Computed properties of CaCo2Sn7 (I4/mmm)

This crystal was built from CaIr2In7 (I4/mmm; itself a constructed crystal) by replacing In by Sn, then replacing Ir by Co.

Our DFT code relaxed the cell in r2SCAN, with our DFT code's soft PAW datasets, plane waves to 500 eV, Gaussian smearing of 0.1 eV. A copy was also relaxed with the hybrid HSE06 (our DFT code) and PBEsol (our DFT code).

Computing times, on virtual CPUs of a shared AMD EPYC server
Method | k-points | One run
r2SCAN (our DFT code) | 7×7×7 | 96 s on 1 CPU
r2SCAN (VASP) | 7×7×7 | not given
PBEsol (our DFT code) | 7×7×7 | 54 s on 1 CPU
MS-B86bl (VASP) | 7×7×7 | not given
r2SCAN+rVV10 (our DFT code) | 7×7×7 | 75 s on 1 CPU
HSE06 (our DFT code) | 7×7×7 | 1.7 min on 12 CPUs
PBEsol+DMFT (w2dynamics) | 8×8×8 | not given
One run is the wall time to compute the 10-atom cell from scratch, at fixed geometry with those k-points, plus any analysis of its bands, orbitals and charges, which differs between methods. DMFT's k-points and times are for primitive cells, which can have fewer atoms, and one run covers its bands and all the iterations of its loop.

The properties listed below are for a state with no moment on Co. HSE06 tends to make a metal's bands too wide and its moments too large, so a GGA is often nearer to measurement. The density of states is a broadened average over interpolated bands, and can be 20% or more from the value at the Fermi level itself.

The crystal is tetragonal (I4/mmm). Its primitive cell in POSCAR format:
CaCo2Sn7
1.0
0 -4.459 0
-4.459 0 0
2.2295 -2.2295 -11.0696
Ca Sn Co
1 7 2
Direct
0 0 0
0.5 0.5 0
0.75 0.75 0.5
0.25 0.25 0.5
0.6144 0.8856 0.7711
0.3856 0.1144 0.2289
0.1144 0.3856 0.7711
0.8856 0.6144 0.2289
0.1801 0.8199 0.6398
0.8199 0.1801 0.3602

Formation energy (eV/atom): r2SCAN gives −0.079, HSE06 gives −0.027, PBEsol gives −0.235
Volume per atom (Å³): r2SCAN gives 22.01, HSE06 gives 21.75, PBEsol gives 21.54
Bulk modulus (GPa): PBEsol gives 75
Density of states at E_F (states/eV per atom): r2SCAN gives 0.39, HSE06 gives 0.30, PBEsol gives 0.46
Shear modulus (GPa): PBEsol gives 30
Debye temperature from elasticity (K): PBEsol gives 238

It has no band gap in r2SCAN, and the states at the Fermi level are mainly Sn p and Co d. It has none in HSE06 either. Dynamical mean-field theory (PBEsol+DMFT in w2dynamics; U = 7.3 eV and J = 0.88 eV on Co d) describes the paramagnet at 600 K. Such results depend on U and J. The paramagnet is a Fermi liquid. It has a mass enhancement of 1.2 and no large unscreened d moment.

At 0 K, PBEsol finds no imaginary vibration at the zone centre.